Relaxed structures: P2/c MgWO4(110) on Pca21 HfO2(110)

1 cell of MgWO4(110) on 1 of HfO2(110), with [001] along [001]; the film is strained by +2.6% and −1.1% in the plane and −0.4% along its normal. The learned potential PET-MAD placed the film on the substrate, for up to three pairs of terminations. DFT then relaxed up to 6 Å on each side of the interface, with the rest of the substrate held and the rest of the film rigid, and the same atoms of each slab alone.

The interface (20 Hf, 12 Mg, 88 O and 12 W atoms), relaxed in r2SCAN+rVV10:
132
Lattice="5.0371 0 0 0 7.2403 0 0 0 53.76" pbc="T T F"
O 2.795 5.448 7.108
Hf 2.341 3.586 7.874
O 1.345 1.646 7.995
O 3.802 1.599 7.993
Hf 2.594 7.216 8.042
O 0.573 4.338 8.154
O 1.236 6.777 9.495
Hf 0.006 1.331 9.618
O 3.14 4.017 9.58
O 3.785 6.713 9.649
Hf 0.004 5.002 9.935
O 0.665 3.06 10.457
O 3.188 1.602 10.812
Hf 2.492 6.926 11.394
Hf 2.506 3.368 11.525
O 1.266 5.207 11.648
O 0.689 0.696 11.701
O 3.778 5.075 11.75
O 3.213 0.195 13.198
O 1.261 3.036 13.163
O 3.779 2.921 13.273
Hf 0.003 4.745 13.419
Hf 0.003 1.247 13.546
O 0.694 6.545 14.052
O 3.213 5.05 14.485
Hf 2.522 3.107 14.991
Hf 2.522 6.85 15.119
O 1.261 1.434 15.264
O 0.694 4.16 15.339
O 3.779 1.319 15.374
O 3.213 3.668 16.815
O 1.261 6.509 16.78
O 3.779 6.394 16.89
Hf 0.003 0.978 17.036
Hf 0.003 4.721 17.163
O 0.694 2.778 17.67
O 3.213 1.283 18.102
Hf 2.522 6.581 18.608
Hf 2.522 3.083 18.736
O 1.261 4.907 18.881
O 0.694 0.393 18.956
O 3.779 4.792 18.992
O 1.249 2.764 20.394
O 3.196 7.129 20.438
O 3.771 2.617 20.535
Hf 5.036 4.454 20.661
Hf 5.021 0.931 20.764
O 0.695 6.242 21.275
O 3.242 4.754 21.743
Hf 2.509 2.796 22.232
O 1.215 1.163 22.445
Hf 2.485 6.513 22.395
O 3.739 0.955 22.641
O 0.782 3.947 22.621
O 3.399 3.268 23.988
O 1.23 6.38 24.031
O 3.8 6.073 24.244
Hf 4.977 0.688 24.253
Hf 0.06 4.466 24.43
O 0.948 2.374 24.826
O 3.26 1.132 25.516
O 1.675 4.552 25.709
Mg 2.458 6.407 25.754
W 2.553 2.847 25.872
O 4.127 3.733 26.331
O 0.631 0.044 26.402
O 1.814 2.556 27.483
O 3.446 6.265 27.565
Mg 0.047 3.516 28.118
W 5.028 7.2 28.088
O 4.304 1.577 28.309
O 0.949 5.316 28.354
O 1.573 0.289 29.103
O 3.301 4.045 29.161
Mg 2.547 2.067 29.354
W 2.53 5.64 29.377
O 4.102 6.603 29.894
O 0.79 2.997 30.043
O 1.807 5.543 31.016
O 3.508 1.964 31.145
W 0.054 2.894 31.667
Mg 0.052 6.451 31.706
O 0.994 1.01 31.921
O 4.324 4.491 31.9
O 1.632 3.217 32.707
O 3.339 6.98 32.724
Mg 2.574 5.017 32.922
W 2.57 1.335 32.962
O 4.156 2.265 33.48
O 0.819 5.922 33.615
O 1.829 1.232 34.594
O 3.53 4.893 34.723
W 0.075 5.823 35.245
Mg 0.073 2.14 35.284
O 4.346 0.18 35.478
O 1.016 3.939 35.499
O 3.361 2.669 36.302
O 1.654 6.146 36.285
Mg 2.595 0.706 36.5
W 2.591 4.264 36.54
O 4.178 5.194 37.058
O 0.841 1.611 37.193
O 1.851 4.161 38.172
O 3.552 0.582 38.301
W 0.097 1.512 38.824
Mg 0.095 5.069 38.862
O 4.367 3.109 39.057
O 1.038 6.868 39.077
O 1.676 1.834 39.863
O 3.383 5.598 39.88
Mg 2.617 3.635 40.078
W 2.613 7.193 40.118
O 4.199 0.883 40.637
O 0.863 4.54 40.771
O 1.862 7.094 41.737
O 3.601 3.493 41.899
W 0.139 4.416 42.405
Mg 0.108 0.756 42.454
O 4.389 6.009 42.629
O 1.073 2.541 42.705
O 1.716 4.763 43.436
O 3.404 1.281 43.461
Mg 2.597 6.581 43.605
W 2.67 2.893 43.728
O 0.838 0.106 44.315
O 4.28 3.794 44.281
O 2.023 2.847 45.366
O 3.329 6.691 45.447
W 4.995 7.055 45.852
Mg 0.275 3.478 45.999
O 0.492 5.491 46.582
O 5.019 1.421 46.66

The strained slab of P2/c MgWO4(110) alone (12 Mg, 48 O and 12 W atoms), relaxed in r2SCAN+rVV10:
72
Lattice="5.0371 0 0 0 7.2403 0 0 0 34.56" pbc="T T F"
O 2.692 1.439 6.485
O 2.17 4.594 6.575
Mg 2.411 6.609 7.159
W 2.716 3.036 7.313
O 4.379 3.403 7.73
O 0.669 0.007 7.81
O 1.84 2.74 8.85
O 3.441 6.292 8.894
W 0.011 7.196 9.445
Mg 0.083 3.51 9.566
O 4.313 1.568 9.707
O 0.963 5.323 9.735
O 1.603 0.308 10.477
O 3.329 4.083 10.544
Mg 2.572 2.089 10.72
W 2.538 5.673 10.77
O 4.113 6.602 11.273
O 0.818 2.996 11.439
O 1.815 5.548 12.404
O 3.516 1.969 12.534
W 0.062 2.899 13.056
Mg 0.06 6.456 13.095
O 1.002 1.014 13.309
O 4.332 4.496 13.289
O 1.641 3.221 14.095
O 3.347 6.985 14.112
Mg 2.582 5.022 14.31
W 2.578 1.339 14.351
O 4.164 2.27 14.869
O 0.828 5.927 15.003
O 1.837 1.237 15.983
O 3.538 4.898 16.112
W 0.084 5.828 16.634
Mg 0.082 2.144 16.673
O 4.354 0.185 16.867
O 1.024 3.943 16.887
O 3.369 2.673 17.691
O 1.662 6.15 17.674
Mg 2.604 0.71 17.888
W 2.599 4.268 17.929
O 4.186 5.199 18.447
O 0.849 1.615 18.582
O 1.859 4.166 19.561
O 3.56 0.586 19.69
W 0.105 1.517 20.212
Mg 0.103 5.073 20.251
O 4.375 3.114 20.445
O 1.046 6.872 20.466
O 1.684 1.839 21.252
O 3.391 5.602 21.269
Mg 2.625 3.639 21.467
W 2.621 7.197 21.507
O 4.208 0.887 22.025
O 0.871 4.545 22.16
O 1.87 7.098 23.125
O 3.609 3.498 23.288
Mg 0.116 0.76 23.843
W 0.147 4.421 23.793
O 4.397 6.013 24.018
O 1.081 2.545 24.094
O 1.725 4.767 24.825
O 3.413 1.285 24.85
Mg 2.605 6.585 24.994
W 2.679 2.898 25.117
O 0.846 0.11 25.704
O 4.288 3.799 25.669
O 2.031 2.851 26.755
O 3.337 6.696 26.836
W 5.004 7.06 27.241
Mg 0.283 3.482 27.388
O 5.027 1.426 28.049
O 0.5 5.495 27.971

The interface (20 Hf, 12 Mg, 88 O and 12 W atoms), relaxed in r2SCAN+rVV10:
132
Lattice="5.0371 0 0 0 7.2403 0 0 0 53.76" pbc="T T F"
O 1.214 3.314 7.421
O 3.401 0.472 7.453
O 3.82 3.242 7.597
Hf 4.978 1.577 7.898
Hf 0.032 4.904 7.865
O 0.848 6.813 7.944
O 3.265 5.319 8.756
Hf 2.527 3.36 9.174
Hf 2.541 7.155 9.197
O 1.272 1.675 9.523
O 3.815 1.631 9.632
O 0.751 4.509 9.625
O 3.223 3.944 11.045
O 1.259 6.786 10.998
O 3.778 6.698 11.139
Hf 0.021 1.244 11.311
Hf 5.015 5.037 11.458
O 0.703 3.073 11.907
O 3.213 1.577 12.351
Hf 2.522 6.875 12.857
Hf 2.522 3.377 12.985
O 1.261 5.201 13.13
O 0.694 0.687 13.205
O 3.779 5.086 13.241
O 1.261 3.036 14.646
O 3.213 0.195 14.681
O 3.779 2.921 14.756
Hf 0.003 4.745 14.902
Hf 0.003 1.247 15.03
O 0.694 6.545 15.536
O 3.213 5.05 15.968
Hf 2.522 3.107 16.474
Hf 2.522 6.85 16.602
O 1.261 1.434 16.748
O 0.694 4.16 16.823
O 3.779 1.319 16.858
O 3.213 3.668 18.299
O 1.261 6.509 18.263
O 3.779 6.394 18.373
Hf 0.003 0.978 18.519
Hf 0.003 4.721 18.647
O 0.724 2.776 19.118
O 3.299 1.29 19.707
Hf 2.524 6.566 20.117
Hf 2.488 3.075 20.25
O 1.272 4.92 20.325
O 0.748 0.435 20.412
O 3.789 4.736 20.533
O 1.186 2.798 21.827
O 3.204 7.016 21.968
Hf 4.963 0.935 22.177
O 3.71 2.642 22.199
Hf 0.039 4.445 22.168
O 0.756 6.289 22.586
O 3.671 4.832 23.619
O 1.237 1.248 23.736
Hf 2.315 6.365 23.879
Hf 2.623 2.811 23.973
O 1.28 4.318 24.066
O 3.761 0.699 24.237
O 4.256 2.864 25.233
Mg 4.929 4.765 25.448
O 0.746 6.662 25.379
W 0.111 1.17 25.582
O 1.669 2.067 26.002
O 3.15 5.689 26.07
O 4.302 0.954 27.143
O 0.934 4.603 27.252
W 2.5 5.558 27.742
Mg 2.548 1.89 27.827
O 3.466 3.686 28.009
O 1.773 7.171 28.009
O 0.758 2.404 28.846
O 4.087 5.888 28.774
Mg 0.011 0.426 29.036
W 0.004 4.012 29.069
O 1.57 4.958 29.585
O 3.294 1.36 29.729
O 4.306 3.903 30.701
O 0.97 0.324 30.83
W 2.552 1.254 31.353
Mg 2.55 4.811 31.391
O 1.785 2.851 31.585
O 3.493 6.61 31.606
O 4.131 1.577 32.392
O 0.8 5.34 32.409
Mg 0.035 3.377 32.607
W 0.031 6.935 32.648
O 1.617 0.625 33.166
O 3.318 4.282 33.3
O 4.327 6.832 34.279
O 0.991 3.253 34.409
W 2.574 4.183 34.931
Mg 2.572 0.5 34.97
O 3.514 2.298 35.184
O 1.807 5.78 35.164
O 0.822 1.029 35.987
O 4.152 4.505 35.971
W 0.053 2.624 36.226
Mg 0.057 6.306 36.185
O 1.639 3.554 36.744
O 3.34 7.211 36.878
O 4.349 2.521 37.857
O 1.013 6.182 37.987
Mg 2.594 3.429 38.548
W 2.596 7.112 38.509
O 1.829 1.469 38.742
O 3.536 5.227 38.763
O 4.174 0.194 39.549
O 0.844 3.957 39.566
Mg 0.079 1.994 39.763
W 0.074 5.553 39.804
O 1.661 6.483 40.322
O 3.361 2.9 40.456
O 4.361 5.453 41.422
O 1.062 1.853 41.585
W 2.638 2.776 42.09
Mg 2.607 6.356 42.139
O 1.85 4.369 42.315
O 3.571 0.901 42.39
O 4.215 3.122 43.122
O 0.866 6.881 43.147
Mg 0.058 4.94 43.291
W 0.132 1.253 43.413
O 1.741 2.154 43.966
O 3.336 5.706 44.001
O 4.521 1.207 45.051
O 0.79 5.051 45.133
W 2.457 5.415 45.537
Mg 2.773 1.837 45.684
O 2.991 3.851 46.268
O 2.481 7.022 46.346

The interface (20 Hf, 12 Mg, 88 O and 12 W atoms), relaxed in r2SCAN+rVV10:
132
Lattice="5.0371 0 0 0 7.2403 0 0 0 53.76" pbc="T T F"
O 3.401 0.472 7.09
O 1.214 3.314 7.058
O 3.82 3.242 7.234
Hf 4.978 1.577 7.535
Hf 0.032 4.904 7.501
O 0.848 6.813 7.581
O 3.265 5.319 8.393
Hf 2.527 3.36 8.811
Hf 2.541 7.155 8.834
O 1.272 1.675 9.16
O 3.815 1.631 9.269
O 0.751 4.509 9.261
O 1.259 6.786 10.634
O 3.223 3.944 10.682
O 3.778 6.698 10.776
Hf 0.021 1.244 10.947
Hf 5.015 5.037 11.094
O 0.703 3.073 11.544
O 3.213 1.577 11.988
Hf 2.522 6.875 12.494
Hf 2.522 3.377 12.621
O 0.694 0.687 12.842
O 1.261 5.201 12.767
O 3.779 5.086 12.877
O 3.213 0.195 14.318
O 1.261 3.036 14.283
O 3.779 2.921 14.393
Hf 0.003 4.745 14.539
Hf 0.003 1.247 14.666
O 0.694 6.545 15.172
O 3.213 5.05 15.605
Hf 2.522 3.107 16.111
Hf 2.522 6.85 16.239
O 1.261 1.434 16.384
O 3.779 1.319 16.495
O 0.694 4.16 16.459
O 3.213 3.668 17.935
O 1.261 6.509 17.9
O 3.779 6.394 18.01
Hf 0.003 0.978 18.156
Hf 0.003 4.721 18.284
O 0.713 2.773 18.755
O 3.261 1.285 19.274
Hf 2.533 6.558 19.742
Hf 2.486 3.068 19.867
O 1.248 4.93 19.968
O 0.754 0.438 20.082
O 3.76 4.738 20.145
O 1.167 2.824 21.447
O 3.273 7.086 21.575
O 3.719 2.564 21.803
Hf 4.971 4.419 21.835
Hf 0.024 0.958 21.86
O 0.713 6.219 22.306
O 3.248 4.783 22.959
O 1.489 1.137 23.294
Hf 2.369 2.947 23.449
Hf 2.365 6.511 23.396
O 0.678 3.952 23.791
O 4.085 0.409 24.084
O 3.186 2.866 25.18
O 1.31 6.523 25.231
Mg 4.821 3.869 25.606
W 4.798 0.357 25.775
O 3.777 5.653 25.884
O 0.609 1.888 25.957
O 3.26 0.613 26.794
O 1.51 4.352 26.811
Mg 2.373 2.46 26.953
W 2.283 5.933 27.025
O 0.688 6.906 27.512
O 4.103 3.344 27.708
O 3.055 5.865 28.632
O 1.379 2.271 28.784
W 4.846 3.21 29.315
Mg 4.83 6.773 29.364
O 0.553 4.827 29.547
O 3.888 1.317 29.569
O 1.55 0.057 30.374
O 3.257 3.534 30.357
W 2.32 1.652 30.612
Mg 2.316 5.335 30.571
O 0.734 2.583 31.13
O 4.07 6.24 31.265
O 3.061 1.549 32.244
O 1.36 5.211 32.373
Mg 4.816 2.457 32.934
W 4.814 6.141 32.895
O 0.544 0.498 33.128
O 3.874 4.256 33.149
O 3.236 6.463 33.935
O 1.529 2.986 33.952
Mg 2.294 1.023 34.15
W 2.298 4.581 34.19
O 0.712 5.512 34.709
O 4.048 1.928 34.843
O 3.039 4.479 35.822
O 1.338 0.899 35.951
W 4.792 1.829 36.474
Mg 4.794 5.386 36.512
O 0.522 3.427 36.706
O 3.852 7.185 36.727
O 3.214 2.152 37.513
O 1.507 5.915 37.53
Mg 2.272 3.952 37.728
W 2.276 0.27 37.769
O 0.69 1.2 38.287
O 4.027 4.857 38.421
O 3.017 0.167 39.4
O 1.316 3.828 39.53
Mg 4.773 1.075 40.091
W 4.771 4.758 40.052
O 3.83 2.874 40.305
O 0.5 6.356 40.285
O 1.483 1.604 41.125
O 3.206 5.087 41.089
W 2.256 3.202 41.319
Mg 2.227 6.872 41.347
O 0.679 4.145 41.841
O 3.942 0.525 42.056
O 2.978 3.133 42.967
O 1.167 6.732 43.07
Mg 4.813 4.091 43.606
W 4.671 0.316 43.695
O 0.217 2.054 43.99
O 3.787 5.766 44.027
Mg 2.042 2.431 44.597
O 3.045 0.724 44.768
O 1.452 4.394 44.801
W 2.162 6.094 45.179
O 0.64 7.054 45.479
O 2.823 5.841 46.718

The strained slab of P2/c MgWO4(110) alone (12 Mg, 48 O and 12 W atoms), relaxed in r2SCAN+rVV10:
72
Lattice="5.0371 0 0 0 7.2403 0 0 0 35.84" pbc="T T F"
O 4.271 0.554 6.536
O 1.424 6.585 7.763
W 4.937 0.306 8.073
O 0.601 2.008 8.443
O 4.05 5.684 8.485
Mg 0.018 3.974 8.633
O 3.303 0.645 9.224
O 1.836 4.359 9.259
W 2.42 6.099 9.549
Mg 2.279 2.319 9.642
O 0.887 6.926 10.172
O 4.114 3.281 10.28
O 3.146 5.888 11.191
O 1.375 2.268 11.404
W 4.835 3.208 11.927
Mg 4.862 6.782 11.896
O 0.569 4.808 12.121
O 3.886 1.321 12.159
O 3.26 3.536 12.945
O 1.553 0.059 12.962
W 2.322 1.655 13.201
Mg 2.318 5.337 13.16
O 0.736 2.585 13.719
O 4.073 6.242 13.853
O 3.063 1.551 14.832
O 1.362 5.213 14.962
Mg 4.819 2.459 15.523
W 4.816 6.143 15.484
O 0.546 0.5 15.717
O 3.876 4.258 15.737
O 1.531 2.988 16.541
O 3.238 6.465 16.524
Mg 2.297 1.025 16.738
W 2.301 4.583 16.779
O 0.714 5.514 17.297
O 4.051 1.93 17.431
O 3.041 4.48 18.411
O 1.34 0.901 18.54
W 4.795 1.831 19.062
Mg 4.797 5.388 19.101
O 0.525 3.429 19.295
O 3.854 7.187 19.316
O 3.216 2.154 20.102
O 1.509 5.917 20.119
Mg 2.275 3.954 20.317
W 2.279 0.272 20.357
O 0.693 1.202 20.875
O 4.029 4.859 21.01
O 3.02 0.169 21.989
O 1.319 3.83 22.118
W 4.773 4.761 22.641
Mg 4.775 1.077 22.679
O 3.832 2.876 22.894
O 0.503 6.358 22.873
O 1.485 1.606 23.714
O 3.208 5.089 23.677
W 2.259 3.204 23.908
Mg 2.229 6.874 23.936
O 0.681 4.147 24.429
O 3.944 0.527 24.644
O 2.98 3.135 25.556
O 1.17 6.734 25.659
Mg 4.815 4.093 26.195
W 4.673 0.318 26.283
O 0.219 2.056 26.578
O 3.789 5.767 26.616
Mg 2.045 2.433 27.186
O 3.048 0.726 27.356
O 1.454 4.396 27.39
W 2.164 6.096 27.768
O 0.642 7.056 28.067
O 2.825 5.843 29.306
